Relaxed crystal structures

LuVSe2 (R-3m), relaxed in r2SCAN:
{"group": "R-3m", "cell": {"a": 3.931, "c": 18.27}, "sites": [["Lu", "3a", 0, 0, 0], ["V", "3b", 0, 0, 0.5], ["Se", "6c", 0, 0, 0.2433]]}
